Relaxed crystal structures

GaHf4N3 (P63/mmc), relaxed in r2SCAN:
{"group": "P6_3/mmc", "cell": {"a": 3.198, "c": 24.357}, "sites": [["Ga", "2c", "1/3", "2/3", 0.25], ["Hf", "4e", 0, 0, 0.1596], ["Hf", "4f", "1/3", "2/3", 0.0555], ["N", "2a", 0, 0, 0], ["N", "4f", "1/3", "2/3", 0.6065]]}

TiN (Fm-3m), relaxed in r2SCANh:
{"group": "Fm-3m", "cell": {"a": 4.22}, "sites": [["Ti", "4a", 0, 0, 0], ["N", "4b", 0.5, 0.5, 0.5]]}
